Relaxed structures from a DFT study of Fe on Mo's site in free-standing monolayer 2H-MoSe2

They can include metastable forms and reference structures, such as a clean host or a free molecule. Learned potentials proposed many of the starting structures, and made any amorphous part.

A slab (FeMo35Se72, charge +1, net moment 1 μB), relaxed in r2SCAN+rVV10:
108
Lattice="19.822 0 0 -9.911 17.1663 0 0 0 19" pbc="T T F"
Se 3.319 1.916 7.841
Se 6.618 1.912 7.84
Se 9.916 1.91 7.841
Se 13.216 1.907 7.841
Se 16.523 1.895 7.843
Se -1.645 4.768 7.836
Se 1.656 4.78 7.831
Se 4.966 4.774 7.84
Se 8.266 4.772 7.842
Se 11.567 4.77 7.842
Se 14.868 4.765 7.842
Se -3.306 7.625 7.844
Se -0.001 7.629 7.843
Se 3.306 7.629 7.842
Se 6.612 7.632 7.841
Se 9.914 7.631 7.842
Se 13.214 7.629 7.841
Se -4.961 10.49 7.844
Se -1.656 10.488 7.843
Se 1.648 10.487 7.842
Se 4.952 10.486 7.842
Se 8.26 10.49 7.841
Se 11.561 10.493 7.842
Se -0.005 13.35 7.842
Se 3.295 13.346 7.843
Se 6.59 13.338 7.838
Se -6.604 13.357 7.836
Se -3.305 13.351 7.844
Se 9.902 13.361 7.844
Se -4.944 16.21 7.831
Se -1.651 16.215 7.843
Se 1.646 16.211 7.842
Se 4.935 16.203 7.837
Se 0.019 1.874 7.885
Se -8.279 16.245 7.886
Se 8.242 16.202 7.86
Mo 3.34 0.003 9.5
Mo 6.607 0.005 9.5
Mo 9.91 0.004 9.5
Mo 13.207 0 9.501
Fe 0.106 0.059 9.501
Mo -1.651 2.871 9.5
Mo 1.673 2.891 9.5
Mo 4.969 2.868 9.5
Mo 8.267 2.864 9.5
Mo 11.567 2.862 9.5
Mo 14.871 2.857 9.5
Mo 0.005 5.717 9.5
Mo 3.308 5.72 9.5
Mo 6.614 5.726 9.5
Mo 9.916 5.725 9.5
Mo 13.218 5.722 9.501
Mo 16.521 5.713 9.5
Mo -1.655 8.58 9.5
Mo 1.652 8.58 9.5
Mo 4.959 8.58 9.5
Mo 8.262 8.585 9.501
Mo 11.565 8.585 9.501
Mo 14.863 8.581 9.501
Mo -3.308 11.443 9.501
Mo -0.004 11.442 9.501
Mo 3.3 11.439 9.501
Mo 6.603 11.437 9.501
Mo 9.91 11.448 9.501
Mo 13.208 11.451 9.501
Mo -8.25 14.299 9.5
Mo -4.958 14.312 9.5
Mo -1.654 14.307 9.5
Mo 1.646 14.304 9.501
Mo 4.947 14.3 9.501
Mo 8.23 14.288 9.501
Mo 6.579 17.149 9.5
Se 0.02 1.875 11.115
Se -8.278 16.245 11.115
Se 8.246 16.203 11.137
Se 3.319 1.916 11.159
Se 6.618 1.913 11.159
Se 9.916 1.91 11.16
Se 13.216 1.908 11.16
Se 16.524 1.894 11.157
Se -1.645 4.768 11.164
Se 1.657 4.779 11.168
Se 4.965 4.774 11.159
Se 8.266 4.772 11.158
Se 11.566 4.77 11.159
Se 14.868 4.765 11.159
Se -3.306 7.625 11.157
Se -0.001 7.628 11.157
Se 3.306 7.628 11.158
Se 6.612 7.631 11.16
Se 9.914 7.631 11.159
Se 13.214 7.628 11.16
Se -4.96 10.49 11.158
Se -1.656 10.488 11.158
Se 1.648 10.487 11.159
Se 4.952 10.485 11.16
Se 8.26 10.49 11.16
Se 11.561 10.493 11.16
Se -0.005 13.35 11.159
Se 3.295 13.346 11.159
Se 6.59 13.338 11.164
Se -6.604 13.357 11.165
Se -3.305 13.351 11.157
Se 9.903 13.361 11.158
Se -4.944 16.211 11.169
Se -1.652 16.215 11.158
Se 1.646 16.212 11.159
Se 4.936 16.204 11.163

A slab (FeMo35Se72, charge +1, net moment 3 μB), relaxed in r2SCAN+rVV10:
108
Lattice="19.822 0 0 -9.911 17.1663 0 0 0 19" pbc="T T F"
Se 3.327 1.926 7.838
Se 6.619 1.908 7.844
Se 9.919 1.907 7.84
Se 13.222 1.904 7.843
Se 16.531 1.899 7.842
Se -1.643 4.777 7.835
Se 1.657 4.793 7.824
Se 4.966 4.778 7.842
Se 8.266 4.767 7.843
Se 11.569 4.765 7.842
Se 14.873 4.764 7.842
Se -3.305 7.63 7.843
Se 0 7.637 7.844
Se 3.306 7.633 7.843
Se 6.61 7.627 7.839
Se 9.916 7.624 7.843
Se 13.219 7.623 7.84
Se -4.961 10.494 7.844
Se -1.656 10.494 7.842
Se 1.647 10.493 7.841
Se 4.953 10.486 7.843
Se 8.256 10.475 7.841
Se 11.568 10.479 7.843
Se 3.299 13.349 7.845
Se 6.587 13.334 7.818
Se 9.907 13.323 7.839
Se -6.612 13.361 7.819
Se -0.005 13.354 7.841
Se -4.966 16.215 7.822
Se -1.656 16.215 7.843
Se 1.65 16.213 7.842
Se 4.951 16.201 7.832
Se 0.021 1.892 7.899
Se -3.317 13.36 7.851
Se 8.293 16.209 7.911
Se -8.39 16.29 7.966
Mo 3.353 0.029 9.501
Mo 9.911 0.003 9.5
Fe 19.685 0.101 9.5
Mo -1.644 2.884 9.5
Mo 1.71 2.918 9.501
Mo 4.973 2.873 9.501
Mo 8.27 2.859 9.501
Mo 11.57 2.858 9.5
Mo 14.877 2.856 9.5
Mo -3.298 5.72 9.5
Mo 0.007 5.725 9.501
Mo 3.306 5.726 9.501
Mo 6.615 5.726 9.501
Mo 9.918 5.718 9.5
Mo 13.221 5.717 9.5
Mo -1.655 8.586 9.5
Mo 1.654 8.588 9.5
Mo 4.959 8.581 9.5
Mo 8.258 8.574 9.5
Mo 11.571 8.574 9.5
Mo 14.863 8.582 9.5
Mo -3.309 11.445 9.5
Mo -0.004 11.447 9.5
Mo 3.3 11.44 9.5
Mo 6.606 11.443 9.5
Mo 9.91 11.422 9.5
Mo -6.613 11.457 9.501
Mo 8.231 14.218 9.5
Mo 11.568 14.246 9.5
Mo -4.986 14.322 9.501
Mo -1.655 14.311 9.5
Mo 1.648 14.307 9.5
Mo 4.961 14.3 9.5
Mo 6.585 17.148 9.5
Mo -3.314 17.162 9.501
Mo 3.308 17.161 9.5
Se -8.39 16.289 11.035
Se 0.02 1.892 11.102
Se 8.293 16.209 11.089
Se 3.327 1.926 11.164
Se 6.619 1.908 11.158
Se 9.919 1.907 11.161
Se 13.222 1.904 11.157
Se 16.531 1.899 11.157
Se -1.643 4.776 11.165
Se 1.657 4.792 11.177
Se 4.966 4.778 11.16
Se 8.267 4.767 11.159
Se 11.569 4.765 11.159
Se 14.873 4.764 11.159
Se -3.305 7.63 11.158
Se 0 7.637 11.157
Se 3.306 7.633 11.159
Se 6.61 7.627 11.162
Se 9.916 7.624 11.158
Se 13.219 7.623 11.161
Se -4.961 10.494 11.157
Se -1.656 10.494 11.159
Se 1.648 10.493 11.16
Se 4.953 10.486 11.158
Se 8.255 10.475 11.159
Se 11.568 10.479 11.158
Se 3.299 13.349 11.155
Se 6.587 13.335 11.182
Se 9.906 13.323 11.162
Se -6.612 13.361 11.182
Se -3.317 13.359 11.15
Se -0.005 13.354 11.159
Se -4.966 16.214 11.18
Se -1.656 16.215 11.158
Se 1.65 16.213 11.158
Se 4.951 16.201 11.167

A slab (FeMo35Se72, charge +2), relaxed in HSE06:
108
Lattice="19.6876 0 0 -9.8438 17.05 0 0 0 19" pbc="T T F"
Se 3.296 1.902 7.846
Se 6.571 1.898 7.848
Se 9.844 1.897 7.845
Se 13.118 1.898 7.846
Se 16.394 1.902 7.844
Se 1.64 4.75 7.834
Se 4.929 4.74 7.848
Se 8.206 4.737 7.848
Se 11.482 4.738 7.847
Se 14.759 4.742 7.846
Se -1.639 4.75 7.833
Se -3.285 7.577 7.849
Se 6.565 7.576 7.846
Se 9.844 7.575 7.848
Se 13.122 7.577 7.845
Se -1.641 10.419 7.848
Se 1.642 10.419 7.848
Se 4.925 10.417 7.849
Se 8.203 10.41 7.847
Se 11.485 10.411 7.847
Se 9.845 13.245 7.845
Se -6.55 13.255 7.834
Se 0 13.262 7.848
Se 3.28 13.26 7.85
Se 6.551 13.255 7.832
Se -4.911 16.095 7.834
Se -1.64 16.106 7.85
Se 1.64 16.106 7.848
Se 4.911 16.095 7.832
Se 0.002 1.866 7.91
Se 0 7.58 7.851
Se 3.285 7.576 7.85
Se -4.925 10.418 7.85
Se -3.279 13.26 7.851
Se -8.227 16.117 7.909
Se 8.229 16.116 7.909
Fe -0.001 0.001 9.5
Mo 3.326 0.003 9.501
Mo 6.557 0.002 9.501
Mo 9.844 0.006 9.5
Mo 13.131 0.002 9.499
Mo 16.363 0.002 9.498
Mo 4.931 2.847 9.501
Mo 8.207 2.842 9.501
Mo 11.482 2.842 9.499
Mo 14.758 2.847 9.499
Mo -1.664 2.878 9.499
Mo 1.667 2.878 9.501
Mo 0 5.676 9.5
Mo 3.281 5.677 9.501
Mo 6.565 5.685 9.501
Mo 9.844 5.683 9.501
Mo 13.123 5.686 9.5
Mo 16.407 5.678 9.5
Mo -1.644 8.524 9.5
Mo 1.643 8.524 9.501
Mo 4.928 8.522 9.501
Mo 8.203 8.522 9.501
Mo 11.485 8.522 9.501
Mo 14.76 8.522 9.5
Mo -3.283 11.365 9.501
Mo 0 11.367 9.5
Mo 3.284 11.365 9.5
Mo 6.568 11.37 9.5
Mo 9.844 11.356 9.5
Mo 13.12 11.371 9.501
Mo -4.928 14.213 9.501
Mo -1.639 14.211 9.5
Mo 1.641 14.211 9.499
Mo 4.93 14.213 9.499
Mo 8.185 14.168 9.499
Mo 11.504 14.168 9.5
Se 0.001 1.866 11.09
Se 3.281 13.261 11.149
Se -8.228 16.117 11.091
Se 1.641 16.106 11.15
Se 8.228 16.116 11.089
Se 3.296 1.902 11.156
Se 6.571 1.898 11.155
Se 9.845 1.897 11.155
Se 13.118 1.898 11.152
Se 16.393 1.902 11.153
Se -1.64 4.75 11.166
Se 1.639 4.749 11.167
Se 4.929 4.741 11.155
Se 8.206 4.737 11.154
Se 11.483 4.737 11.153
Se 14.759 4.741 11.153
Se -3.285 7.577 11.151
Se 0 7.58 11.15
Se 3.284 7.577 11.151
Se 6.565 7.576 11.156
Se 9.844 7.575 11.154
Se 13.123 7.576 11.155
Se -4.925 10.417 11.151
Se -1.641 10.419 11.153
Se 1.642 10.419 11.152
Se 4.925 10.417 11.151
Se 8.202 10.411 11.154
Se 11.485 10.411 11.154
Se 9.844 13.246 11.155
Se -6.55 13.255 11.168
Se -3.279 13.26 11.15
Se 0.001 13.262 11.152
Se 6.551 13.256 11.166
Se -4.91 16.095 11.168
Se -1.639 16.106 11.151
Se 4.911 16.095 11.165

A slab (FeMo35Se72, charge +2, net moment 2 μB), relaxed in HSE06:
108
Lattice="19.6876 0 0 -9.8438 17.05 0 0 0 19" pbc="T T F"
Se 3.287 1.892 7.849
Se 6.567 1.896 7.845
Se 9.836 1.898 7.844
Se 13.101 1.901 7.847
Se 16.365 1.919 7.847
Se 1.634 4.737 7.833
Se 4.923 4.735 7.849
Se 8.199 4.739 7.847
Se 11.473 4.742 7.847
Se -1.646 4.755 7.818
Se 14.748 4.754 7.847
Se -3.285 7.578 7.849
Se 3.285 7.573 7.849
Se 6.563 7.577 7.845
Se 9.839 7.579 7.847
Se 13.118 7.583 7.844
Se -4.918 10.413 7.848
Se -1.635 10.414 7.847
Se 1.646 10.416 7.847
Se 4.927 10.419 7.849
Se 8.204 10.418 7.849
Se 11.486 10.414 7.845
Se -6.533 13.241 7.836
Se -3.266 13.252 7.847
Se 0.007 13.258 7.847
Se 6.559 13.266 7.833
Se 9.849 13.256 7.848
Se -4.89 16.087 7.836
Se -1.633 16.102 7.848
Se 1.638 16.106 7.849
Se 4.903 16.098 7.818
Se -0.02 1.825 7.942
Se 0.002 7.572 7.854
Se 3.287 13.262 7.854
Se -8.154 16.074 7.863
Se 8.255 16.155 7.943
Mo 6.568 0.001 9.5
Mo 9.844 0.006 9.5
Mo 13.127 0.002 9.5
Mo 16.31 0.025 9.5
Mo 4.927 2.838 9.5
Mo 8.2 2.843 9.5
Mo 11.469 2.846 9.5
Mo 1.656 2.87 9.5
Mo 14.734 2.859 9.5
Mo 17.976 2.913 9.5
Mo -0.005 5.66 9.5
Mo 3.274 5.672 9.5
Mo 6.56 5.686 9.5
Mo 9.837 5.687 9.5
Mo 13.114 5.695 9.5
Mo 16.406 5.681 9.5
Mo -1.643 8.521 9.5
Mo 1.647 8.521 9.5
Mo 4.928 8.521 9.5
Mo 8.199 8.525 9.5
Mo 11.481 8.527 9.5
Mo 14.76 8.521 9.5
Mo -3.275 11.36 9.5
Mo 0.006 11.363 9.5
Mo 3.288 11.363 9.5
Mo 6.568 11.378 9.5
Mo 9.85 11.363 9.5
Mo 13.127 11.36 9.5
Mo -8.162 14.174 9.5
Mo -4.908 14.2 9.5
Mo -1.632 14.206 9.5
Mo 1.643 14.212 9.5
Mo 4.939 14.224 9.5
Mo 8.186 14.18 9.5
Fe -9.673 16.954 9.5
Mo -6.513 17.031 9.5
Se -0.02 1.825 11.058
Se 0.002 7.572 11.146
Se 3.287 13.262 11.146
Se -8.154 16.074 11.137
Se 8.255 16.155 11.057
Se 3.287 1.892 11.152
Se 6.567 1.896 11.155
Se 9.836 1.898 11.156
Se 13.101 1.901 11.153
Se 16.365 1.918 11.153
Se 1.634 4.737 11.167
Se 4.923 4.736 11.151
Se 8.2 4.739 11.153
Se 11.473 4.742 11.153
Se -1.647 4.755 11.182
Se 14.748 4.754 11.153
Se -3.285 7.578 11.151
Se 3.285 7.573 11.151
Se 6.563 7.577 11.155
Se 9.839 7.579 11.153
Se 13.118 7.583 11.156
Se -4.918 10.413 11.152
Se -1.635 10.414 11.153
Se 1.646 10.416 11.153
Se 4.928 10.419 11.151
Se 8.204 10.418 11.151
Se 11.485 10.414 11.155
Se -6.533 13.241 11.164
Se -3.266 13.252 11.153
Se 0.007 13.258 11.153
Se 6.559 13.266 11.167
Se 9.849 13.256 11.151
Se -4.89 16.087 11.164
Se -1.633 16.102 11.152
Se 1.638 16.106 11.151
Se 4.903 16.098 11.182

A slab (FeMo35Se72, charge +1, net moment 1 μB), relaxed in HSE06:
108
Lattice="19.6876 0 0 -9.8438 17.05 0 0 0 19" pbc="T T F"
Se 3.313 1.912 7.841
Se 6.579 1.899 7.849
Se 9.848 1.897 7.846
Se 13.121 1.894 7.846
Se 16.402 1.889 7.849
Se -1.633 4.737 7.836
Se 1.645 4.75 7.833
Se 4.933 4.747 7.849
Se 8.21 4.74 7.848
Se 11.487 4.738 7.848
Se 14.766 4.736 7.847
Se -3.283 7.574 7.85
Se 3.282 7.578 7.848
Se 6.566 7.58 7.847
Se 9.846 7.579 7.848
Se 13.125 7.578 7.847
Se -1.645 10.417 7.848
Se 1.635 10.415 7.847
Se 4.917 10.413 7.848
Se 8.201 10.416 7.847
Se 11.483 10.42 7.848
Se 6.535 13.245 7.833
Se -6.558 13.268 7.837
Se -0.006 13.258 7.847
Se 3.268 13.253 7.847
Se 9.838 13.26 7.849
Se -4.907 16.1 7.832
Se -1.639 16.103 7.848
Se 1.632 16.101 7.847
Se 4.893 16.086 7.832
Se 0.022 1.833 7.928
Se -0.002 7.576 7.851
Se -4.927 10.421 7.851
Se -3.284 13.261 7.852
Se 8.187 16.092 7.893
Se -8.244 16.151 7.928
Mo 3.347 0.03 9.5
Mo 6.567 0 9.5
Mo 9.843 0.003 9.499
Mo 8.214 2.846 9.5
Mo 11.486 2.842 9.499
Mo 14.762 2.84 9.498
Mo -1.652 2.865 9.498
Mo 1.7 2.883 9.5
Mo 4.943 2.853 9.5
Mo -3.276 5.674 9.499
Mo 0.003 5.674 9.5
Mo 3.283 5.686 9.5
Mo 6.571 5.69 9.5
Mo 9.848 5.686 9.499
Mo 13.128 5.685 9.499
Mo -1.644 8.523 9.499
Mo 1.641 8.523 9.5
Mo 4.923 8.522 9.499
Mo 8.204 8.526 9.499
Mo 11.487 8.526 9.499
Mo 14.762 8.523 9.499
Mo -6.569 11.377 9.5
Mo -3.285 11.365 9.5
Mo -0.005 11.364 9.499
Mo 3.276 11.36 9.499
Mo 6.557 11.363 9.499
Mo 9.84 11.364 9.499
Mo -8.188 14.187 9.499
Mo -4.928 14.217 9.5
Mo -1.642 14.21 9.499
Mo 1.632 14.206 9.498
Mo 4.91 14.202 9.498
Mo 8.161 14.164 9.498
Mo 3.275 17.047 9.498
Mo 6.504 17.033 9.497
Fe 9.758 17 9.499
Se 0.021 1.833 11.07
Se 13.122 1.894 11.15
Se 16.401 1.888 11.147
Se 14.766 4.735 11.149
Se -3.283 7.573 11.148
Se -0.002 7.576 11.148
Se -4.927 10.42 11.149
Se -3.283 13.261 11.148
Se 3.268 13.254 11.149
Se 9.837 13.26 11.148
Se 1.633 16.101 11.15
Se 8.186 16.092 11.104
Se -8.245 16.15 11.071
Se 3.312 1.912 11.159
Se 6.579 1.899 11.152
Se 9.849 1.896 11.152
Se -1.633 4.736 11.161
Se 1.644 4.75 11.167
Se 4.933 4.747 11.151
Se 8.211 4.74 11.152
Se 11.487 4.737 11.15
Se 3.283 7.579 11.151
Se 6.566 7.58 11.152
Se 9.846 7.579 11.151
Se 13.125 7.578 11.152
Se -1.645 10.417 11.151
Se 1.635 10.416 11.151
Se 4.917 10.414 11.15
Se 8.2 10.416 11.151
Se 11.483 10.42 11.15
Se 6.534 13.246 11.163
Se -6.558 13.268 11.162
Se -0.005 13.258 11.151
Se -4.907 16.1 11.168
Se -1.638 16.103 11.151
Se 4.894 16.086 11.163

A slab (FeMo35Se72, charge +1, net moment 1 μB), relaxed in HSE06:
108
Lattice="19.6876 0 0 -9.8438 17.05 0 0 0 19" pbc="T T F"
Se 6.578 1.901 7.848
Se 9.851 1.898 7.847
Se 13.125 1.894 7.848
Se -1.633 4.744 7.838
Se 4.935 4.746 7.848
Se 8.213 4.741 7.849
Se 11.49 4.738 7.849
Se 14.768 4.734 7.849
Se 1.648 4.759 7.832
Se -3.283 7.575 7.85
Se 3.285 7.58 7.849
Se 6.569 7.581 7.847
Se 9.849 7.58 7.849
Se 13.126 7.578 7.847
Se -4.925 10.419 7.85
Se -1.644 10.418 7.848
Se 1.636 10.417 7.848
Se 4.916 10.413 7.848
Se 8.203 10.419 7.848
Se 11.484 10.422 7.849
Se 6.536 13.24 7.841
Se -6.552 13.263 7.837
Se -0.005 13.258 7.848
Se 3.268 13.253 7.849
Se -4.899 16.097 7.832
Se -1.637 16.105 7.849
Se 1.632 16.101 7.848
Se 4.892 16.09 7.841
Se 0.026 1.884 7.887
Se 3.304 1.908 7.851
Se 16.411 1.882 7.855
Se -0.001 7.58 7.85
Se -3.28 13.26 7.851
Se 9.835 13.269 7.855
Se -8.203 16.131 7.889
Se 8.161 16.077 7.857
Fe 0.047 0.027 9.5
Mo 3.344 0.002 9.5
Mo 6.566 0.003 9.5
Mo 9.844 0.004 9.5
Mo 8.214 2.845 9.5
Mo 11.489 2.843 9.5
Mo 14.767 2.839 9.5
Mo -1.641 2.871 9.5
Mo 1.674 2.896 9.5
Mo 4.943 2.854 9.5
Mo -3.275 5.677 9.5
Mo 0.006 5.681 9.5
Mo 3.287 5.685 9.5
Mo 6.571 5.69 9.5
Mo 9.851 5.687 9.5
Mo 13.13 5.685 9.5
Mo -1.644 8.524 9.5
Mo 1.642 8.524 9.5
Mo 4.925 8.522 9.5
Mo 8.207 8.527 9.5
Mo 11.489 8.528 9.5
Mo 14.763 8.523 9.5
Mo -6.565 11.374 9.5
Mo -3.284 11.365 9.5
Mo -0.004 11.364 9.5
Mo 3.275 11.36 9.5
Mo 6.555 11.357 9.5
Mo 9.843 11.368 9.5
Mo -8.179 14.191 9.5
Mo -4.922 14.215 9.5
Mo -1.641 14.21 9.5
Mo 1.632 14.206 9.5
Mo 4.908 14.2 9.5
Mo 8.159 14.178 9.5
Mo 3.27 17.048 9.5
Mo 6.516 17.026 9.5
Se 0.026 1.884 11.113
Se 3.304 1.908 11.148
Se 16.411 1.883 11.145
Se -0.001 7.58 11.149
Se -3.28 13.26 11.149
Se 9.835 13.269 11.145
Se -8.202 16.13 11.111
Se 8.161 16.077 11.143
Se 6.578 1.901 11.152
Se 9.851 1.898 11.153
Se 13.126 1.894 11.152
Se -1.633 4.744 11.162
Se 4.935 4.746 11.152
Se 8.213 4.741 11.151
Se 11.49 4.738 11.151
Se 14.768 4.734 11.151
Se 1.648 4.759 11.167
Se -3.283 7.575 11.15
Se 3.285 7.58 11.151
Se 6.569 7.581 11.153
Se 9.849 7.58 11.151
Se 13.126 7.578 11.153
Se -4.925 10.419 11.15
Se -1.644 10.418 11.152
Se 1.636 10.417 11.152
Se 4.916 10.413 11.152
Se 8.203 10.419 11.152
Se 11.484 10.422 11.151
Se 6.536 13.24 11.159
Se -6.552 13.263 11.163
Se -0.005 13.258 11.152
Se 3.268 13.253 11.151
Se -4.899 16.097 11.168
Se -1.637 16.105 11.151
Se 1.632 16.101 11.152
Se 4.892 16.09 11.159

A slab (FeMo35Se72, charge +1, net moment 3 μB), relaxed in HSE06:
108
Lattice="19.6876 0 0 -9.8438 17.05 0 0 0 19" pbc="T T F"
Se 6.576 1.896 7.849
Se 9.851 1.895 7.846
Se 13.129 1.892 7.849
Se 4.933 4.748 7.847
Se 8.211 4.735 7.849
Se 11.49 4.733 7.848
Se 14.77 4.734 7.849
Se -1.636 4.756 7.84
Se 1.647 4.777 7.826
Se -3.283 7.582 7.848
Se -0.001 7.59 7.85
Se 3.285 7.586 7.848
Se 6.565 7.576 7.846
Se 9.848 7.572 7.849
Se 13.129 7.571 7.846
Se -4.925 10.419 7.85
Se -1.645 10.424 7.848
Se 1.636 10.423 7.847
Se 4.916 10.413 7.848
Se 8.198 10.403 7.848
Se 11.49 10.407 7.849
Se 6.53 13.235 7.822
Se -6.554 13.259 7.82
Se -0.006 13.263 7.848
Se -4.916 16.098 7.822
Se -1.641 16.106 7.849
Se 1.636 16.103 7.848
Se 4.907 16.089 7.838
Se 0.021 1.909 7.896
Se 3.301 1.915 7.852
Se 16.415 1.889 7.852
Se 9.837 13.234 7.855
Se -3.289 13.266 7.856
Se 3.271 13.257 7.851
Se 8.21 16.083 7.906
Se -8.295 16.156 7.968
Mo 3.358 0.014 9.5
Mo 9.844 0.004 9.5
Fe 19.541 0.103 9.5
Mo 8.214 2.84 9.5
Mo 11.49 2.839 9.5
Mo 14.772 2.839 9.5
Mo -1.641 2.882 9.5
Mo 1.689 2.924 9.5
Mo 4.943 2.857 9.5
Mo -3.278 5.687 9.5
Mo 0.007 5.693 9.5
Mo 3.285 5.694 9.5
Mo 6.57 5.688 9.5
Mo 9.85 5.68 9.5
Mo 13.13 5.68 9.5
Mo -1.644 8.531 9.5
Mo 1.642 8.532 9.5
Mo 4.926 8.523 9.5
Mo 8.202 8.517 9.5
Mo 11.492 8.516 9.5
Mo 14.763 8.523 9.5
Mo 9.842 11.339 9.5
Mo -6.563 11.375 9.5
Mo -3.286 11.366 9.5
Mo -0.005 11.37 9.5
Mo 3.276 11.362 9.5
Mo 6.556 11.36 9.5
Mo 8.15 14.117 9.5
Mo 11.517 14.133 9.5
Mo -4.944 14.221 9.5
Mo -1.642 14.214 9.5
Mo 1.634 14.21 9.5
Mo 4.921 14.2 9.5
Mo -3.287 17.046 9.5
Mo 3.28 17.045 9.5
Mo 6.523 17.032 9.5
Se -8.295 16.156 11.032
Se 0.021 1.909 11.103
Se 3.301 1.915 11.148
Se 16.415 1.889 11.148
Se -0.001 7.59 11.15
Se 9.837 13.234 11.145
Se -3.289 13.266 11.144
Se 3.271 13.257 11.149
Se 8.21 16.083 11.094
Se 6.576 1.896 11.15
Se 9.851 1.895 11.153
Se 13.129 1.892 11.15
Se 4.933 4.748 11.152
Se 8.211 4.735 11.151
Se 11.49 4.733 11.151
Se 14.77 4.734 11.151
Se -1.636 4.756 11.16
Se 1.647 4.777 11.173
Se -3.283 7.582 11.151
Se 3.284 7.586 11.152
Se 6.565 7.576 11.154
Se 9.848 7.572 11.15
Se 13.129 7.571 11.153
Se -4.925 10.419 11.15
Se -1.645 10.424 11.152
Se 1.636 10.423 11.153
Se 4.916 10.413 11.152
Se 8.198 10.403 11.152
Se 11.49 10.406 11.151
Se 6.53 13.235 11.178
Se -6.554 13.259 11.18
Se -0.006 13.263 11.152
Se -4.916 16.098 11.178
Se -1.641 16.106 11.151
Se 1.636 16.103 11.152
Se 4.907 16.089 11.161

A slab (FeMo35Se72, charge +1, net moment 1 μB), relaxed in HSE06:
108
Lattice="19.6876 0 0 -9.8438 17.05 0 0 0 19" pbc="T T F"
Se 6.567 1.894 7.847
Se 9.841 1.897 7.847
Se 13.114 1.899 7.847
Se 1.637 4.745 7.837
Se 4.924 4.735 7.849
Se 8.202 4.738 7.848
Se 11.48 4.74 7.849
Se 14.757 4.745 7.848
Se -1.643 4.757 7.832
Se -3.281 7.578 7.849
Se 6.565 7.577 7.847
Se 9.843 7.58 7.848
Se 13.123 7.581 7.847
Se -4.912 10.412 7.847
Se -1.632 10.415 7.849
Se 1.647 10.416 7.85
Se 8.206 10.421 7.848
Se 11.488 10.419 7.846
Se -6.533 13.241 7.838
Se -3.264 13.252 7.848
Se 0.009 13.257 7.849
Se 6.554 13.261 7.837
Se -4.887 16.089 7.838
Se -1.628 16.1 7.848
Se 1.64 16.103 7.849
Se 4.902 16.096 7.832
Se -0.018 1.881 7.888
Se 3.283 1.884 7.853
Se 16.388 1.905 7.851
Se 0.004 7.579 7.852
Se 3.286 7.575 7.851
Se 4.927 10.417 7.85
Se 3.283 13.258 7.851
Se 9.854 13.27 7.853
Se -8.16 16.082 7.857
Se 8.202 16.127 7.883
Mo 9.848 0.003 9.5
Mo 13.124 0.002 9.5
Mo 16.348 -0.001 9.499
Fe 19.641 0.026 9.499
Mo 4.926 2.84 9.499
Mo 8.203 2.843 9.5
Mo 11.478 2.844 9.5
Mo -1.669 2.893 9.499
Mo 1.648 2.872 9.499
Mo 14.749 2.852 9.499
Mo -3.282 5.683 9.5
Mo -0.001 5.679 9.501
Mo 3.28 5.676 9.5
Mo 6.562 5.685 9.5
Mo 9.841 5.686 9.5
Mo 13.121 5.69 9.5
Mo -4.921 8.522 9.5
Mo -1.638 8.523 9.501
Mo 1.647 8.523 9.501
Mo 4.928 8.522 9.501
Mo 8.203 8.527 9.499
Mo 11.485 8.527 9.499
Mo -6.552 11.358 9.498
Mo -3.272 11.36 9.5
Mo 0.008 11.363 9.501
Mo 3.287 11.364 9.501
Mo 6.568 11.372 9.5
Mo 9.848 11.368 9.498
Mo -8.157 14.18 9.497
Mo -4.904 14.2 9.498
Mo -1.629 14.205 9.5
Mo 1.644 14.209 9.501
Mo 4.925 14.213 9.5
Mo 8.181 14.193 9.498
Mo -6.51 17.027 9.498
Mo -3.267 17.047 9.499
Se -0.018 1.88 11.109
Se 3.283 1.882 11.144
Se 16.388 1.905 11.147
Se 9.855 13.27 11.142
Se -8.16 16.081 11.138
Se 8.202 16.127 11.113
Se 6.567 1.894 11.151
Se 9.841 1.897 11.152
Se 13.114 1.899 11.152
Se 1.638 4.743 11.163
Se 4.924 4.734 11.151
Se 8.203 4.738 11.151
Se 11.48 4.74 11.151
Se 14.757 4.744 11.152
Se -1.643 4.756 11.168
Se -3.282 7.578 11.151
Se 0.004 7.578 11.151
Se 3.287 7.574 11.151
Se 6.566 7.577 11.153
Se 9.844 7.58 11.151
Se 13.122 7.581 11.152
Se -4.914 10.413 11.151
Se -1.633 10.416 11.153
Se 1.647 10.417 11.153
Se 4.929 10.418 11.151
Se 8.208 10.422 11.15
Se 11.487 10.419 11.15
Se -6.534 13.242 11.157
Se -3.266 13.253 11.151
Se 0.008 13.258 11.153
Se 3.284 13.259 11.15
Se 6.556 13.262 11.161
Se -4.889 16.089 11.158
Se -1.629 16.1 11.152
Se 1.641 16.104 11.151
Se 4.903 16.097 11.166
